Relaxed structures from a DFT study of AlCl3 adsorbed on hydroxylated tetragonal SrTiO3(001), SrO-ended, with 3.3 OH that bridge two Sr and 3.3 lattice OH per nm²

They can include metastable forms and reference structures, such as a clean host or a free molecule. Learned potentials proposed many of the starting structures, and made any amorphous part.

A slab (AlCl3H16O64Sr24Ti16), relaxed in r2SCAN+rVV10 with the first 52 atoms held:
124
Lattice="11.0046 0 0 0 11.0046 0 0 0 34" pbc="T T F"
H 7.202 3.811 5.001
H 1.052 4.454 5.002
H 1.699 9.312 5
H 6.559 9.95 5.001
O 7.132 3.881 5.954
O 1.125 4.382 5.954
O 1.627 9.383 5.953
O 6.628 9.88 5.954
H 8.071 2.937 6.75
H 2.567 8.441 6.75
H 5.689 10.823 6.749
H 0.185 5.322 6.752
O 5.189 0.32 7.47
O 8.568 2.433 7.471
O 10.689 5.822 7.472
O 3.065 7.939 7.47
Sr 2.659 0.046 7.571
O 10.838 0.168 7.592
O 2.918 2.586 7.591
Sr 0.096 2.71 7.569
Sr 5.461 2.849 7.569
Sr 2.797 5.41 7.571
Sr 8.16 5.549 7.572
O 5.336 5.67 7.591
O 8.421 8.091 7.593
Sr 5.598 8.211 7.57
Sr 10.963 8.352 7.569
Sr 8.299 10.91 7.571
O 6.912 4.096 9.231
O 1.341 4.164 9.23
O 1.41 9.598 9.231
O 6.843 9.667 9.232
Ti 10.989 0.018 9.427
O 6.875 1.38 9.446
Ti 2.769 2.735 9.428
O 9.629 4.127 9.438
Ti 5.487 5.519 9.428
O 1.373 6.882 9.445
Ti 8.273 8.237 9.431
O 4.128 9.629 9.438
Ti 5.491 0.014 9.511
O 1.373 1.379 9.488
Ti 8.268 2.739 9.513
O 4.128 4.127 9.488
Ti 10.993 5.516 9.513
O 6.875 6.882 9.488
Ti 2.765 8.243 9.513
O 9.63 9.63 9.49
O 4.135 1.363 9.721
O 9.615 1.387 9.721
O 4.112 6.889 9.72
O 9.636 6.866 9.723
Sr 2.738 0.055 11.441
Sr 5.477 2.802 11.435
O 2.567 2.886 11.427
O 8.128 2.88 11.407
O 0.17 5.376 11.422
O 5.653 5.353 11.412
Sr 2.78 5.454 11.434
Sr 8.202 5.529 11.438
Sr 5.552 8.226 11.432
Sr 10.953 8.268 11.436
O 2.588 8.422 11.448
O 8.121 8.441 11.428
O 5.631 10.839 11.423
Sr 0.031 2.746 11.453
O 0.173 10.834 11.508
Sr 8.261 10.973 11.455
O 4.135 1.367 13.147
O 9.659 6.891 13.145
O 9.664 1.362 13.195
O 4.115 6.907 13.17
O 6.893 1.373 13.333
O 4.121 4.148 13.312
O 9.622 4.137 13.322
O 6.872 6.876 13.309
Ti 5.504 0.027 13.36
Ti 10.993 0.015 13.385
Ti 8.252 2.741 13.364
Ti 2.759 2.766 13.436
Ti 5.477 5.53 13.4
Ti 10.964 5.489 13.359
Ti 8.24 8.245 13.438
Ti 2.734 8.261 13.356
O 1.381 1.352 13.468
O 1.384 6.874 13.462
O 4.129 9.643 13.459
O 9.645 9.643 13.473
O 1.328 4.149 13.625
O 6.908 4.089 13.58
O 6.852 9.671 13.627
O 1.406 9.595 13.698
O 2.98 2.682 15.245
O 8.326 8.017 15.245
Sr 2.786 0.134 15.265
O 8.523 2.506 15.29
Sr 5.468 2.9 15.326
Sr 2.825 5.42 15.286
Sr 8.104 5.521 15.333
O 5.373 5.637 15.251
Sr 5.59 8.179 15.29
Sr 10.864 8.218 15.262
O 5.29 0.393 15.369
O 10.614 5.716 15.368
O 3.056 7.96 15.442
O 10.897 0.116 15.504
Sr 0.114 2.754 15.471
Sr 8.251 10.903 15.463
H 8.043 2.964 16.081
H 0.181 5.337 16.132
H 2.522 8.485 16.065
H 5.673 10.828 16.131
O 7.163 3.822 16.919
O 1.202 4.58 16.893
O 6.437 9.809 16.89
O 1.456 9.541 16.967
Al 0.145 10.86 17.228
H 7.36 3.612 17.834
H 1.14 4.414 17.836
H 1.764 9.213 17.818
H 6.616 9.873 17.83
Cl 1.781 1.24 17.934
Cl 9.596 1.411 17.948
Cl 9.758 9.229 17.932

A slab (AlCl3H16O64Sr24Ti16), relaxed in r2SCAN+rVV10 with the first 52 atoms held:
124
Lattice="11.0046 0 0 0 11.0046 0 0 0 34" pbc="T T F"
H 7.202 3.811 5.001
H 1.052 4.454 5.002
H 1.699 9.312 5
H 6.559 9.95 5.001
O 7.132 3.881 5.954
O 1.125 4.382 5.954
O 1.627 9.383 5.953
O 6.628 9.88 5.954
H 8.071 2.937 6.75
H 2.567 8.441 6.75
H 5.689 10.823 6.749
H 0.185 5.322 6.752
O 5.189 0.32 7.47
O 8.568 2.433 7.471
O 10.689 5.822 7.472
O 3.065 7.939 7.47
Sr 2.659 0.046 7.571
O 10.838 0.168 7.592
O 2.918 2.586 7.591
Sr 0.096 2.71 7.569
Sr 5.461 2.849 7.569
Sr 2.797 5.41 7.571
Sr 8.16 5.549 7.572
O 5.336 5.67 7.591
O 8.421 8.091 7.593
Sr 5.598 8.211 7.57
Sr 10.963 8.352 7.569
Sr 8.299 10.91 7.571
O 6.912 4.096 9.231
O 1.341 4.164 9.23
O 1.41 9.598 9.231
O 6.843 9.667 9.232
Ti 10.989 0.018 9.427
O 6.875 1.38 9.446
Ti 2.769 2.735 9.428
O 9.629 4.127 9.438
Ti 5.487 5.519 9.428
O 1.373 6.882 9.445
Ti 8.273 8.237 9.431
O 4.128 9.629 9.438
Ti 5.491 0.014 9.511
O 1.373 1.379 9.488
Ti 8.268 2.739 9.513
O 4.128 4.127 9.488
Ti 10.993 5.516 9.513
O 6.875 6.882 9.488
Ti 2.765 8.243 9.513
O 9.63 9.63 9.49
O 4.135 1.363 9.721
O 9.615 1.387 9.721
O 4.112 6.889 9.72
O 9.636 6.866 9.723
Sr 2.699 0.031 11.433
Sr 8.29 0.009 11.427
Sr 0.063 2.725 11.445
Sr 5.465 2.799 11.443
O 2.605 2.91 11.424
O 8.068 2.861 11.435
O 0.129 5.384 11.42
Sr 2.788 5.448 11.433
O 5.685 5.369 11.432
Sr 8.216 5.506 11.45
Sr 5.507 8.215 11.426
Sr 10.998 8.294 11.447
O 2.579 8.393 11.402
O 0.125 10.834 11.436
O 5.692 10.876 11.431
O 8.117 8.417 11.484
O 4.117 1.324 13.148
O 4.098 6.865 13.143
O 9.567 1.35 13.155
O 1.36 1.411 13.334
O 4.143 4.107 13.346
O 9.642 4.124 13.311
O 1.337 6.904 13.345
O 9.583 6.887 13.262
Ti 2.775 8.256 13.33
Ti 8.241 8.288 13.321
O 4.139 9.564 13.278
Ti 0.006 0.038 13.443
Ti 5.508 0.021 13.381
Ti 2.81 2.721 13.439
Ti 8.309 2.797 13.378
Ti 0.033 5.538 13.362
O 6.878 6.921 13.445
Ti 5.492 5.492 13.457
O 9.644 9.588 13.489
O 6.819 1.382 13.584
O 6.925 4.109 13.631
O 1.358 4.187 13.624
O 1.422 9.619 13.618
O 6.909 9.661 13.604
Sr 5.477 8.228 15.197
Sr 2.623 0.043 15.336
Sr 8.373 0.106 15.306
O 10.922 0.243 15.26
O 2.931 2.58 15.276
Sr 2.818 5.398 15.322
O 5.303 5.639 15.265
Sr 8.213 5.561 15.319
O 10.749 5.793 15.344
O 2.99 7.923 15.338
Sr 10.997 8.367 15.335
O 5.082 10.821 15.333
O 8.684 2.623 15.355
Sr 0.175 2.756 15.354
Sr 5.554 2.829 15.467
O 8.253 8.193 15.663
H 5.684 0.205 16.087
H 8.13 3.042 16.112
H 0.234 5.325 16.108
H 2.559 8.436 16.11
O 6.626 0.981 16.836
O 7.216 3.985 16.874
O 1.159 4.442 16.932
O 1.69 9.367 16.89
Al 8.214 8.276 17.386
H 6.649 0.83 17.783
H 7.331 3.909 17.822
H 1.614 9.309 17.844
H 1 4.588 17.866
Cl 9.367 9.993 18.013
Cl 6.176 8.431 18.106
Cl 9.175 6.528 18.198

A slab (H16O64Sr24Ti16), relaxed in r2SCAN+rVV10 with the first 52 atoms held:
120
Lattice="11.0046 0 0 0 11.0046 0 0 0 30" pbc="T T F"
H 7.202 3.811 5.001
H 1.052 4.454 5.002
H 1.699 9.312 5
H 6.559 9.95 5.001
O 7.132 3.881 5.954
O 1.125 4.382 5.954
O 1.627 9.383 5.953
O 6.628 9.88 5.954
H 8.071 2.937 6.75
H 2.567 8.441 6.75
H 5.689 10.823 6.749
H 0.185 5.322 6.752
O 5.189 0.32 7.47
O 8.568 2.433 7.471
O 10.689 5.822 7.472
O 3.065 7.939 7.47
Sr 2.659 0.046 7.571
O 10.838 0.168 7.592
O 2.918 2.586 7.591
Sr 0.096 2.71 7.569
Sr 5.461 2.849 7.569
Sr 2.797 5.41 7.571
Sr 8.16 5.549 7.572
O 5.336 5.67 7.591
O 8.421 8.091 7.593
Sr 5.598 8.211 7.57
Sr 10.963 8.352 7.569
Sr 8.299 10.91 7.571
O 6.912 4.096 9.231
O 1.341 4.164 9.23
O 1.41 9.598 9.231
O 6.843 9.667 9.232
Ti 10.989 0.018 9.427
O 6.875 1.38 9.446
Ti 2.769 2.735 9.428
O 9.629 4.127 9.438
Ti 5.487 5.519 9.428
O 1.373 6.882 9.445
Ti 8.273 8.237 9.431
O 4.128 9.629 9.438
Ti 5.491 0.014 9.511
O 1.373 1.379 9.488
Ti 8.268 2.739 9.513
O 4.128 4.127 9.488
Ti 10.993 5.516 9.513
O 6.875 6.882 9.488
Ti 2.765 8.243 9.513
O 9.63 9.63 9.49
O 4.135 1.363 9.721
O 9.615 1.387 9.721
O 4.112 6.889 9.72
O 9.636 6.866 9.723
Sr 2.697 0.04 11.432
Sr 0.05 2.716 11.431
Sr 5.463 2.804 11.43
O 2.595 2.909 11.431
O 8.104 2.907 11.432
O 5.66 5.346 11.431
O 0.151 5.35 11.431
Sr 2.786 5.452 11.432
Sr 8.199 5.541 11.433
Sr 5.552 8.219 11.43
Sr 10.967 8.308 11.431
O 2.602 8.41 11.432
O 8.097 8.412 11.432
O 0.159 10.849 11.431
O 5.653 10.853 11.432
Sr 8.287 10.954 11.432
O 4.14 1.365 13.144
O 9.619 1.387 13.142
O 4.117 6.89 13.142
O 9.642 6.867 13.143
Ti 5.483 0.012 13.349
Ti 8.26 2.737 13.35
Ti 10.985 5.514 13.349
Ti 2.758 8.239 13.35
Ti 10.985 0.02 13.434
O 1.377 1.377 13.373
O 6.881 1.378 13.422
Ti 2.765 2.74 13.436
O 4.13 4.126 13.372
O 9.635 4.126 13.426
Ti 5.483 5.523 13.435
O 1.378 6.88 13.421
O 6.879 6.879 13.373
Ti 8.267 8.242 13.436
O 4.133 9.629 13.427
O 9.633 9.628 13.372
O 6.917 4.095 13.633
O 1.346 4.163 13.631
O 1.415 9.598 13.633
O 6.849 9.666 13.632
Sr 2.656 0.048 15.294
O 10.838 0.167 15.272
O 2.918 2.588 15.272
Sr 0.092 2.71 15.293
Sr 5.457 2.849 15.293
Sr 2.792 5.41 15.295
Sr 8.158 5.549 15.294
O 5.337 5.669 15.272
O 8.421 8.089 15.272
Sr 5.594 8.213 15.293
Sr 10.96 8.353 15.294
Sr 8.294 10.914 15.295
O 5.189 0.319 15.394
O 8.57 2.437 15.393
O 10.692 5.822 15.393
O 3.067 7.938 15.392
H 8.069 2.938 16.113
H 0.185 5.32 16.115
H 2.567 8.44 16.113
H 5.687 10.822 16.115
O 7.13 3.878 16.911
O 1.124 4.376 16.913
O 1.628 9.382 16.911
O 6.627 9.879 16.913
H 7.202 3.805 17.864
H 1.054 4.444 17.866
H 1.701 9.309 17.863
H 6.559 9.946 17.866
